Relaxed structures from a DFT study of one Na atom on free-standing monolayer h-BN with a Stone-Wales defect

They can include metastable forms and reference structures, such as a clean host or a free molecule. Learned potentials proposed many of the starting structures, and made any amorphous part.

A slab (36 B and 36 N atoms), relaxed in r2SCAN+rVV10:
72
Lattice="14.9964 0 0 -7.4982 12.9873 0 0 0 14" pbc="T T F"
B 1.858 0.35 6.994
B 4.357 0.35 7.007
B 6.856 0.35 7.014
B 9.356 0.35 7.009
B 11.855 0.35 6.996
B 14.355 0.35 6.988
N -0.642 1.793 6.984
N 1.858 1.793 6.991
N 4.357 1.793 7.006
N 6.856 1.793 7.014
N 9.356 1.793 7.008
N 11.855 1.793 6.993
B 0.608 2.515 6.988
B 3.107 2.515 7
B 5.607 2.515 7.011
B 8.106 2.515 7.012
B 10.605 2.515 7.002
B 13.105 2.515 6.989
N -1.892 3.958 6.993
N 0.608 3.958 6.992
N 3.107 3.958 7.002
N 5.607 3.958 7.012
N 8.106 3.958 7.013
N 10.605 3.958 7.004
B -0.642 4.679 6.995
B 1.857 4.679 7
B 4.357 4.679 7.009
B 6.856 4.679 7.014
B 9.356 4.679 7.01
B 11.855 4.679 7.001
N -3.141 6.122 7.007
N -0.642 6.122 7.003
N 1.858 6.122 7.006
N 4.357 6.122 7.012
N 6.856 6.122 7.015
N 9.356 6.122 7.013
B -1.892 6.844 7.007
B 0.608 6.844 7.007
B 3.107 6.844 7.01
B 5.607 6.844 7.013
B 8.106 6.844 7.014
B 10.605 6.844 7.011
N -4.391 8.287 7.012
N -1.892 8.287 7.012
N 0.608 8.287 7.013
N 3.107 8.287 7.012
N 5.607 8.287 7.012
N 8.106 8.287 7.012
B -3.141 9.008 7.012
B -0.642 9.008 7.014
B 1.857 9.008 7.013
B 4.357 9.008 7.01
B 6.856 9.008 7.009
B 9.356 9.008 7.01
N -5.641 10.451 7.006
N -3.141 10.451 7.012
N -0.642 10.451 7.016
N 1.857 10.451 7.013
N 4.357 10.451 7.006
N 6.856 10.451 7.002
B -4.391 11.173 7.007
B -1.892 11.173 7.014
B 0.608 11.173 7.015
B 3.107 11.173 7.008
B 5.607 11.173 7
B 8.106 11.173 6.999
N -6.89 12.616 6.991
N -4.391 12.616 7.002
N -1.892 12.616 7.013
N 0.608 12.616 7.014
N 3.107 12.616 7.004
N 5.607 12.616 6.992
